Relaxed structures: I41/amd TiO2(101) on F-43m ZnS(110)

2 cells of TiO2(101) on 2 of ZnS(110), with [010] along [1-10]; the film is strained by +4.9% and +0.3% in the plane and −2.2% along its normal. The learned potential PET-MAD placed the film on the substrate, for up to three pairs of terminations. DFT then relaxed up to 6 Å on each side of the interface, with the rest of the substrate held and the rest of the film rigid, and the same atoms of each slab alone.

The strained slab of I41/amd TiO2(101) alone (48 O and 24 Ti atoms), relaxed in r2SCAN+rVV10:
72
Lattice="3.7975 0 0 0 10.7409 0 0 0 33.6" pbc="T T F"
O 2.85 4.08 7.091
O 0.952 9.451 7.091
O 0.951 1.921 7.8
O 2.85 7.291 7.8
Ti 2.85 2.482 7.947
Ti 0.952 7.853 7.947
O 2.849 0.419 8.36
O 0.952 5.789 8.36
Ti 0.956 0.008 8.459
Ti 2.85 5.379 8.459
O 2.85 3.463 9.435
O 0.953 8.833 9.435
O 0.951 0.339 10.464
O 2.85 5.709 10.464
Ti 2.85 3.916 11.305
Ti 0.951 9.286 11.305
O 0.952 3.477 11.473
O 2.851 8.847 11.473
O 2.851 1.957 11.877
O 0.952 7.328 11.877
Ti 0.952 1.568 12.036
Ti 2.85 6.939 12.036
O 2.851 5.056 12.796
O 0.952 10.427 12.796
O 0.954 1.857 13.922
O 2.853 7.228 13.922
Ti 2.852 5.346 14.681
Ti 0.954 10.716 14.681
O 0.952 4.937 14.856
O 2.85 10.307 14.856
O 2.851 3.443 15.301
O 0.952 8.813 15.301
Ti 0.952 3.035 15.475
Ti 2.85 8.406 15.475
O 0.952 1.153 16.235
O 2.851 6.523 16.235
O 0.954 3.325 17.361
O 2.853 8.695 17.361
Ti 0.954 1.442 18.12
Ti 2.852 6.813 18.12
O 2.85 1.033 18.295
O 0.952 6.404 18.295
O 2.851 4.91 18.74
O 0.952 10.28 18.74
Ti 0.952 4.503 18.914
Ti 2.85 9.873 18.914
O 0.952 2.62 19.673
O 2.851 7.991 19.673
O 0.954 4.792 20.8
O 2.853 10.162 20.8
Ti 0.954 2.91 21.559
Ti 2.852 8.28 21.559
O 2.85 2.501 21.733
O 0.952 7.871 21.733
O 0.951 0.993 22.113
O 2.85 6.364 22.113
Ti 2.853 0.56 22.286
Ti 0.954 5.93 22.286
O 0.951 4.128 23.128
O 2.85 9.499 23.128
O 2.851 0.995 24.157
O 0.952 6.365 24.157
Ti 0.948 4.474 25.142
Ti 2.847 9.845 25.142
O 2.851 4.053 25.235
O 0.952 9.424 25.235
Ti 2.851 1.994 25.635
Ti 0.953 7.365 25.635
O 0.952 2.545 25.798
O 2.851 7.915 25.798
O 2.849 0.395 26.506
O 0.95 5.765 26.506
